Relaxed structures from a DFT study of Ga on Al's site at the threading screw (c-type) dislocation in AlN (P63mc)

They can include metastable forms and reference structures, such as a clean host or a free molecule. Learned potentials proposed many of the starting structures, and made any amorphous part.

The defect in the dipole's cell (Al335GaN336, charge +2), relaxed in r2SCAN:
672
Lattice="17.0646 -18.8737 2.4891 20.2065 18.8737 -2.4891 0 0 9.9566" pbc="T T T"
N 17.377 11.678 -1.357
N 26.644 11.677 -1.412
N 15.854 14.341 -1.392
N 20.458 11.696 -1.22
N 23.552 11.694 -1.238
N 18.908 14.412 -1.136
N 22.006 14.406 -1.069
Al 14.23 9.886 -1.037
Al 26.672 9.881 -0.858
Al 15.803 12.545 -0.869
Al 15.799 7.221 -0.829
Al 17.352 9.884 -0.781
N 20.446 17.115 -0.832
Al 25.113 7.196 -0.716
Al 20.452 9.891 -0.659
Al 23.56 9.892 -0.684
Al 25.12 12.581 -0.677
Al 17.344 4.504 -0.55
Al 18.897 7.192 -0.645
Al 22.003 7.195 -0.605
Al 18.902 12.588 -0.65
Al 22.01 12.588 -0.587
Al 17.349 15.28 -0.57
Al 23.562 4.503 -0.476
Al 20.448 4.5 -0.446
Al 20.459 15.283 -0.421
Al 18.902 1.81 -0.215
Al 22.012 1.811 -0.187
N 31.04 1.745 -0.067
N 4.91 4.514 -0.119
Al 1.796 0.889 0.067
Al 4.895 0.888 0.075
Al 35.943 0.883 0.106
N 7.978 4.622 0.087
Al 14.121 -0.925 0.204
Al 23.551 -0.872 0.161
Al 7.937 0.931 0.239
Al 32.722 0.937 0.214
N 9.333 2.079 0.165
N 32.778 4.46 0.218
Al 26.655 -0.882 0.356
N 9.596 7.215 0.395
Al 15.767 -3.582 0.501
Al 6.452 3.601 0.469
N 11.153 9.9 0.537
N 11.067 -4.507 0.603
Al 25.076 -3.578 0.563
N 11.158 4.509 0.581
N 29.78 -4.497 0.66
Al 11.062 1.499 0.669
N 29.694 4.461 0.747
Al 12.667 -3.532 0.827
Al 7.976 6.353 0.8
N 12.708 7.208 0.752
Al 26.613 -6.316 0.895
Al 31.28 3.462 0.932
Al 9.446 3.775 0.873
N 28.189 7.177 0.916
N 14.257 9.898 0.864
Al 28.114 -3.704 0.955
N 31.449 -1.926 0.974
Al 29.737 -1.488 1.044
N 12.873 1.962 1.037
N 26.635 9.871 1.041
N 15.815 12.589 1.029
N 7.977 -4.488 1.055
N 14.281 4.555 1.095
N 15.816 7.21 1.072
N 17.363 9.896 1.119
Al 11.131 -6.288 1.185
N 9.561 -1.736 1.217
N 26.624 4.48 1.203
Al 11.115 6.305 1.16
N 25.083 7.185 1.18
N 20.45 9.896 1.242
N 23.542 9.895 1.216
N 25.093 12.595 1.225
Al 9.574 -8.994 1.335
Al 29.737 -6.309 1.259
N 4.901 -4.475 1.339
N 17.346 4.473 1.35
Al 29.779 6.27 1.317
N 18.901 7.182 1.256
N 21.994 7.184 1.297
Al 12.671 8.995 1.308
N 18.907 12.608 1.251
N 21.999 12.604 1.314
N 17.36 15.317 1.328
N 23.543 4.476 1.425
Al 14.231 11.678 1.447
Al 31.348 -3.692 1.52
Al 9.566 -3.618 1.509
N 6.428 -1.773 1.518
N 28.163 1.741 1.487
N 20.443 4.473 1.455
Al 28.223 8.98 1.488
N 20.456 15.309 1.477
Al 8.018 -6.3 1.556
N 3.347 -1.765 1.65
N 34.4 -1.735 1.553
N 15.77 1.747 1.585
Al 12.701 3.681 1.555
Al 14.234 6.343 1.57
Al 15.789 9.002 1.61
N 18.883 1.768 1.686
N 21.99 1.772 1.715
N 25.071 1.774 1.651
Al 28.198 3.659 1.727
Al 26.657 6.312 1.686
Al 25.104 8.989 1.736
Al 17.351 11.678 1.724
Al 26.654 11.653 1.671
Al 15.806 14.351 1.69
Al 17.332 6.295 1.814
Al 18.895 8.986 1.795
Al 22 8.993 1.84
Al 23.556 11.687 1.84
Al 6.47 -3.607 1.909
Al 15.769 3.605 1.917
Al 20.441 6.294 1.926
Al 23.548 6.302 1.892
Al 20.451 11.687 1.857
Al 18.901 14.381 1.94
N 17.309 -0.931 2.002
N 20.439 -0.921 2.005
N 1.789 0.931 1.967
N 4.896 0.935 1.98
N 35.929 0.941 2.001
Al 25.095 3.623 2.03
Al 22.008 14.381 2.009
Al 3.361 -3.596 2.06
N 14.098 -0.978 2.124
N 23.561 -0.92 2.064
N 7.942 0.944 2.104
N 32.702 1.036 2.127
Al 18.879 3.601 2.089
Al 21.987 3.606 2.123
Al 7.884 -0.884 2.214
N 26.67 -0.936 2.238
Al 32.869 -0.862 2.17
Al 10.673 -0.718 2.199
Al 14.133 0.945 2.191
Al 20.459 17.072 2.247
N 18.859 -14.373 2.319
N 18.875 -3.609 2.272
N 21.995 -3.603 2.3
Al 4.895 -0.906 2.321
Al 35.97 -0.9 2.333
Al 17.312 0.909 2.346
N 15.726 -14.379 2.414
N 20.431 -6.289 2.448
N 15.753 -3.62 2.396
Al 1.803 -0.903 2.351
Al 29.264 0.681 2.431
Al 20.424 0.913 2.394
Al 23.514 0.921 2.414
Al 26.513 0.914 2.388
N 10.972 1 2.43
N 6.47 3.627 2.375
N 17.305 -11.69 2.511
N 20.422 -11.674 2.479
N 18.87 -8.988 2.521
N 17.316 -6.302 2.498
N 23.549 -6.287 2.55
N 25.108 -3.604 2.463
N 23.522 -11.636 2.599
N 15.757 -9.011 2.635
N 21.981 -8.969 2.555
N 14.179 -11.699 2.696
N 25.101 -8.979 2.734
N 14.205 -6.345 2.696
N 12.638 -3.686 2.732
Al 15.741 -1.77 2.735
Al 18.87 -1.781 2.68
Al 21.981 -1.778 2.71
Al 3.352 1.788 2.657
N 9.551 3.703 2.732
N 8.023 6.334 2.7
Al 20.418 -15.29 2.841
N 26.654 -6.302 2.794
N 28.187 -3.64 2.845
Al 25.077 -1.778 2.844
N 29.69 -1.035 2.769
Al 6.433 1.79 2.762
Al 34.391 1.794 2.752
N 31.262 3.647 2.848
Al 17.311 -15.291 2.859
N 12.635 -9.003 2.894
Al 20.426 -4.475 2.928
Al 14.199 -15.294 3.032
Al 18.873 -12.594 3.025
N 11.065 -11.698 3.017
Al 17.325 -4.481 2.975
Al 23.525 -4.477 3.025
Al 9.489 1.855 3.035
Al 4.906 4.491 2.956
Al 15.768 -12.598 3.132
Al 21.969 -12.581 3.072
Al 17.329 -9.9 3.145
Al 20.424 -9.884 3.107
Al 18.878 -7.184 3.076
Al 21.973 -7.173 3.106
N 11.083 -6.308 3.086
N 11.156 6.284 3.061
Al 23.513 -9.864 3.221
N 9.533 -8.999 3.232
Al 15.786 -7.211 3.198
N 29.774 -6.281 3.156
Al 14.24 -4.542 3.181
Al 7.975 4.527 3.218
N 29.731 6.289 3.217
N 12.706 8.98 3.209
Al 14.222 -9.902 3.329
Al 25.069 -7.19 3.283
Al 26.596 -4.515 3.299
Al 12.726 -1.962 3.318
Al 28.121 -1.847 3.251
Al 32.882 4.525 3.262
N 14.262 11.677 3.347
Al 12.656 -12.61 3.388
N 9.425 -3.725 3.379
N 31.341 -3.582 3.414
N 28.191 8.983 3.388
Al 26.629 -9.875 3.47
Al 12.677 -7.207 3.483
N 7.958 -6.333 3.456
Al 31.349 1.95 3.455
N 12.669 3.526 3.453
N 14.248 6.276 3.465
Al 9.562 7.195 3.466
N 15.808 8.98 3.509
Al 11.12 -9.904 3.637
Al 28.181 -7.19 3.582
N 28.076 3.722 3.579
N 26.608 6.329 3.585
N 25.08 8.994 3.636
Al 11.118 9.885 3.617
N 17.372 11.673 3.622
N 26.634 11.668 3.572
N 15.846 14.348 3.582
Al 11.1 -4.516 3.668
Al 29.731 -4.51 3.731
Al 11.072 4.499 3.679
N 17.349 6.27 3.713
N 18.908 8.975 3.694
N 21.997 8.986 3.742
N 23.548 11.7 3.741
Al 9.567 -7.211 3.845
N 6.429 -3.575 3.819
N 10.965 -1.373 3.797
N 15.787 3.564 3.808
Al 29.755 4.528 3.827
N 20.446 6.274 3.825
N 23.536 6.281 3.793
Al 12.66 7.19 3.842
N 20.457 11.693 3.759
N 18.914 14.4 3.841
N 25.075 3.584 3.936
Al 14.225 9.878 3.943
N 22.009 14.407 3.91
N 3.341 -3.569 3.96
N 29.592 1.348 3.987
N 18.888 3.574 3.987
N 21.986 3.575 4.023
Al 28.217 7.208 3.988
Al 31.347 -1.857 4.131
N 7.906 -0.865 4.062
N 32.877 -0.825 4.053
N 14.125 0.867 4.105
Al 14.195 4.486 4.148
Al 15.774 7.189 4.149
Al 26.662 9.88 4.124
Al 15.799 12.547 4.107
N 20.464 17.11 4.148
Al 7.968 -4.593 4.17
Al 9.288 -2.054 4.2
N 1.798 -0.872 4.25
N 4.883 -0.872 4.221
N 35.973 -0.866 4.227
N 17.312 0.877 4.239
N 26.56 0.89 4.247
Al 17.342 9.876 4.197
N 20.431 0.883 4.293
N 23.526 0.886 4.313
Al 12.452 1.763 4.257
Al 26.602 4.608 4.311
Al 18.883 7.188 4.332
Al 25.087 7.226 4.266
Al 20.446 9.89 4.32
Al 23.55 9.902 4.296
Al 18.901 12.58 4.33
Al 25.118 12.586 4.302
Al 4.903 -4.5 4.417
Al 27.951 2.073 4.427
Al 17.311 4.494 4.425
Al 21.99 7.2 4.375
Al 22.007 12.59 4.393
Al 17.356 15.264 4.409
Al 20.427 4.501 4.532
Al 23.53 4.515 4.503
N 15.809 -1.825 4.631
N 18.9 -1.808 4.579
N 22.015 -1.803 4.611
Al 34.407 -1.802 4.611
N 3.382 1.816 4.557
Al 15.704 1.802 4.604
N 34.458 1.845 4.639
Al 20.462 15.279 4.558
N 20.422 -15.256 4.742
Al 3.352 -1.803 4.735
Al 6.434 -1.805 4.654
N 25.152 -1.796 4.744
N 6.519 1.815 4.664
N 17.304 -15.254 4.758
N 20.447 -4.492 4.829
Al 18.858 1.809 4.757
Al 21.967 1.817 4.801
Al 25.045 1.841 4.779
N 14.182 -15.241 4.923
N 18.874 -12.573 4.926
N 17.334 -4.507 4.875
N 23.569 -4.486 4.927
N 9.701 1.863 4.892
N 4.939 4.507 4.859
N 15.755 -12.573 5.031
N 21.985 -12.563 4.973
N 17.327 -9.895 5.044
N 20.436 -9.877 5.008
N 18.886 -7.191 4.977
N 21.998 -7.177 5.007
Al 1.828 0.891 5.045
N 23.544 -9.864 5.121
N 15.787 -7.232 5.097
N 14.267 -4.619 5.077
Al 17.347 -0.882 5.074
Al 20.44 -0.88 5.083
Al 23.543 -0.871 5.142
Al 4.938 0.886 5.064
Al 36.013 0.895 5.068
N 8.058 4.523 5.109
Al 17.312 -17.083 5.154
N 14.204 -9.889 5.229
N 25.11 -7.189 5.182
N 26.669 -4.508 5.193
N 12.913 -2.078 5.152
N 28.266 -1.831 5.151
Al 14.305 -0.929 5.229
Al 8.131 0.927 5.169
N 32.887 4.59 5.16
N 12.638 -12.557 5.28
Al 26.639 -0.831 5.325
Al 33.008 0.944 5.275
N 31.542 2.029 5.302
Al 18.873 -14.39 5.396
N 26.665 -9.88 5.369
N 12.647 -7.213 5.385
Al 18.886 -3.577 5.352
Al 21.986 -3.574 5.379
N 9.611 7.206 5.364
Al 15.771 -14.388 5.493
N 11.087 -9.898 5.538
N 28.223 -7.194 5.481
Al 20.432 -6.274 5.527
Al 15.79 -3.597 5.462
Al 6.479 3.585 5.464
N 11.155 9.9 5.516
Al 17.331 -11.694 5.588
Al 20.425 -11.683 5.557
Al 18.881 -8.984 5.598
Al 21.975 -8.971 5.635
Al 17.337 -6.288 5.572
Al 23.532 -6.274 5.63
N 11.087 -4.507 5.568
N 29.785 -4.509 5.628
Al 25.084 -3.57 5.553
N 11.179 4.506 5.573
Al 23.512 -11.665 5.686
Al 15.792 -9.007 5.715
N 9.536 -7.206 5.746
Al 11.183 -1.5 5.65
N 29.741 4.507 5.715
N 12.705 7.199 5.739
Al 14.229 -11.682 5.768
Al 25.078 -8.983 5.814
Al 14.266 -6.352 5.789
Al 29.873 1.341 5.807
Al 9.58 3.531 5.796
Al 8.018 6.299 5.771
N 14.256 9.896 5.842
Al 26.627 -6.3 5.876
Al 12.798 -3.774 5.862
Al 28.164 -3.632 5.922
N 28.191 7.198 5.89
Al 12.677 -8.998 5.972
N 9.373 -1.96 6.013
N 31.433 -1.905 6.016
Al 31.435 3.746 5.969
N 14.268 4.488 6.031
N 15.809 7.193 6.045
N 26.645 9.895 6.024
N 15.819 12.584 6.005
Al 11.124 -11.681 6.102
N 7.965 -4.552 6.075
N 17.361 9.89 6.095
Al 11.129 -6.303 6.15
Al 29.734 -6.308 6.237
Ga 29.74 -1.219 6.237
N 12.682 1.736 6.198
N 26.636 4.524 6.212
Al 11.113 6.287 6.151
N 18.902 7.182 6.233
N 25.087 7.2 6.166
N 20.452 9.896 6.221
N 23.545 9.903 6.196
N 18.909 12.606 6.231
N 25.103 12.608 6.202
Al 9.574 -8.992 6.31
N 4.9 -4.468 6.317
N 28.149 1.902 6.263
N 17.346 4.477 6.328
Al 29.784 6.307 6.291
N 21.997 7.186 6.276
Al 12.672 8.99 6.287
N 22.004 12.607 6.293
N 17.363 15.315 6.31
N 20.45 4.474 6.433
N 23.551 4.476 6.404
Al 14.232 11.679 6.422
Al 9.543 -3.679 6.537
Al 31.323 -3.696 6.496
N 34.439 -1.771 6.508
N 15.819 1.776 6.508
Al 12.68 3.617 6.485
Al 14.228 6.3 6.524
Al 28.229 8.998 6.467
N 20.46 15.309 6.457
Al 8.011 -6.339 6.558
N 3.365 -1.762 6.636
N 6.477 -1.743 6.551
Al 15.785 8.991 6.583
Al 26.676 11.688 6.649
N 18.902 1.772 6.658
N 22.013 1.773 6.701
N 25.138 1.77 6.674
Al 28.227 3.68 6.691
Al 26.664 6.338 6.683
Al 25.11 9.005 6.718
Al 17.352 11.673 6.7
Al 15.81 14.345 6.667
Al 17.334 6.296 6.792
Al 18.896 8.986 6.772
Al 22.003 8.995 6.819
Al 20.455 11.689 6.836
Al 23.565 11.695 6.818
Al 6.476 -3.6 6.889
N 1.825 0.931 6.946
Al 15.776 3.61 6.895
Al 20.444 6.295 6.904
Al 23.553 6.304 6.871
Al 18.903 14.382 6.919
Al 3.365 -3.593 7.043
N 17.351 -0.929 6.981
N 20.457 -0.92 6.984
N 23.576 -0.917 7.038
N 4.945 0.937 6.96
N 36.004 0.938 6.97
Al 25.114 3.628 7.013
Al 22.016 14.385 6.987
N 17.336 -17.052 7.051
N 14.302 -0.942 7.094
N 33.016 0.923 7.113
N 8.153 0.982 7.09
Al 18.886 3.604 7.064
Al 21.998 3.607 7.105
Al 8.11 -0.941 7.16
N 26.716 -0.889 7.21
Al 32.947 -0.902 7.168
Al 11.578 0.713 7.182
Al 14.364 0.885 7.202
Al 20.461 17.076 7.222
N 18.881 -14.37 7.297
N 18.889 -3.609 7.253
N 22.004 -3.601 7.279
Al 1.819 -0.902 7.331
Al 4.932 -0.903 7.305
Al 35.99 -0.902 7.307
Al 17.352 0.912 7.321
Al 26.753 1.003 7.342
N 15.765 -14.362 7.392
N 20.439 -6.291 7.428
N 15.776 -3.622 7.369
N 25.12 -3.583 7.448
N 11.271 -1.003 7.415
N 30.179 0.363 7.378
Al 20.446 0.914 7.372
Al 23.565 0.924 7.392
N 6.494 3.625 7.36
N 17.322 -11.682 7.489
N 20.437 -11.676 7.458
N 18.879 -8.988 7.5
N 21.992 -8.976 7.535
N 17.326 -6.303 7.474
N 23.556 -6.283 7.529
N 23.549 -11.664 7.583
N 15.769 -8.998 7.615
Al 3.382 1.788 7.633
N 14.211 -11.658 7.67
N 25.109 -8.979 7.712
N 14.222 -6.33 7.69
N 12.694 -3.701 7.722
Al 18.894 -1.78 7.663
Al 21.999 -1.774 7.69
Al 6.507 1.774 7.698
N 9.61 3.686 7.702
N 8.037 6.346 7.663
Al 17.337 -15.286 7.839
Al 20.439 -15.289 7.819
N 26.665 -6.287 7.77
N 28.222 -3.572 7.809
Al 15.812 -1.786 7.757
Al 25.112 -1.745 7.809
Al 34.491 1.783 7.778
N 31.307 3.565 7.819
N 12.643 -8.989 7.872
Al 20.436 -4.476 7.907
Al 4.919 4.485 7.938
Al 14.241 -15.267 8
Al 18.885 -12.591 8.005
N 11.086 -11.672 8.005
Al 17.338 -4.486 7.95
Al 23.536 -4.469 8.003
Al 12.754 -1.855 8.026
Al 31.428 1.684 8.022
Al 15.785 -12.583 8.107
Al 21.983 -12.589 8.054
Al 17.337 -9.894 8.125
Al 20.432 -9.886 8.086
Al 18.885 -7.184 8.055
Al 21.982 -7.175 8.084
N 11.088 -6.282 8.052
N 29.771 -6.273 8.139
Al 8.004 4.542 8.147
N 11.162 6.307 8.052
Al 23.527 -9.879 8.198
N 9.538 -8.977 8.212
Al 15.798 -7.203 8.185
Al 14.269 -4.526 8.208
N 29.813 -0.861 8.215
N 29.739 6.239 8.193
N 12.71 8.995 8.186
Al 14.236 -9.879 8.311
Al 25.078 -7.185 8.258
Al 26.622 -4.488 8.254
Al 28.13 -1.767 8.26
Al 9.522 1.962 8.289
Al 32.892 4.463 8.28
N 14.265 11.683 8.322
Al 12.704 -12.544 8.377
Al 26.633 -9.884 8.447
N 31.349 -3.609 8.384
N 9.575 -3.525 8.435
N 12.824 3.726 8.355
N 14.29 6.333 8.425
Al 9.565 7.202 8.449
N 28.197 8.965 8.367
Al 12.681 -7.193 8.457
N 7.997 -6.274 8.453
N 15.82 8.999 8.483
Al 11.126 -9.882 8.619
Al 28.183 -7.188 8.561
N 28.21 3.505 8.595
Al 11.146 4.514 8.639
N 26.649 6.267 8.578
N 25.096 8.978 8.615
Al 11.119 9.888 8.594
Al 11.171 -4.498 8.666
Al 29.734 -4.496 8.709
N 17.363 6.28 8.694
N 18.914 8.978 8.673
N 22.004 8.983 8.72
Al 9.584 -7.188 8.836
N 6.458 -3.559 8.78
N 11.284 1.375 8.775
N 15.821 3.578 8.805
Al 29.826 4.463 8.806
N 20.458 6.273 8.804
N 23.55 6.271 8.769
Al 12.678 7.207 8.808
N 3.356 -3.567 8.941
N 25.11 3.567 8.906
N 32.901 -0.855 9.031
N 14.347 0.868 9.049
N 18.912 3.574 8.964
N 22.01 3.573 9.003
Al 28.236 7.183 8.976
Al 8.047 -4.485 9.129
Al 31.399 -1.869 9.066
N 8.116 -0.861 9.075
Al 14.279 4.594 9.148
Al 9.78 -1.764 9.234
N 1.808 -0.874 9.229
N 4.932 -0.871 9.198
N 35.969 -0.868 9.205
N 17.373 0.878 9.221
Al 12.961 2.055 9.181
N 20.467 0.882 9.271
N 23.59 0.881 9.286
N 26.786 0.886 9.256
Al 26.683 4.505 9.273
Al 4.931 -4.487 9.393
N 3.345 1.816 9.532
Al 6.535 -1.797 9.571
N 18.882 -1.805 9.564
N 22.015 -1.799 9.591
Al 34.406 -1.795 9.605
N 6.437 1.831 9.593
Al 15.815 1.808 9.646
Al 28.323 1.877 9.58
N 17.321 -15.255 9.74
N 20.437 -15.255 9.719
Al 3.379 -1.8 9.705
N 15.737 -1.81 9.658
N 25.152 -1.792 9.715
Al 25.152 1.819 9.706
N 34.333 1.805 9.682
N 20.439 -4.489 9.808
N 14.209 -15.26 9.902
N 18.876 -12.57 9.905
N 17.312 -4.499 9.854
N 23.56 -4.487 9.903
N 12.554 -1.861 9.884
N 15.758 -12.572 10.008
N 21.991 -12.567 9.954
N 17.32 -9.887 10.024
N 20.434 -9.876 9.986
N 18.876 -7.187 9.956
N 21.993 -7.177 9.984
Al 17.346 -17.085 10.137
N 23.542 -9.865 10.096
N 15.762 -7.206 10.083
N 14.19 -4.522 10.099
N 28.207 -1.929 10.132
Al 17.315 -0.881 10.063
Al 20.436 -0.88 10.061
N 14.198 -9.894 10.212
N 25.101 -7.196 10.157
N 26.645 -4.538 10.151
N 12.643 -12.599 10.279
N 26.665 -9.876 10.348
Al 18.874 -3.577 10.33
Al 18.883 -14.388 10.375
N 12.633 -7.207 10.356
Al 21.98 -3.573 10.356
Al 15.78 -14.386 10.468
Al 20.428 -11.684 10.535
N 11.086 -9.909 10.517
N 28.221 -7.19 10.462
Al 20.426 -6.273 10.505
Al 17.329 -11.69 10.567
Al 18.877 -8.982 10.577
Al 21.973 -8.971 10.611
Al 17.326 -6.281 10.555
Al 23.527 -6.276 10.605
Al 23.519 -11.666 10.656
Al 15.779 -8.995 10.695
N 9.54 -7.202 10.733
Al 14.227 -11.694 10.755
Al 25.074 -8.987 10.79
Al 14.225 -6.3 10.761
Al 12.672 -8.994 10.951
Al 11.124 -11.699 11.077
N 17.285 -17.062 12.039
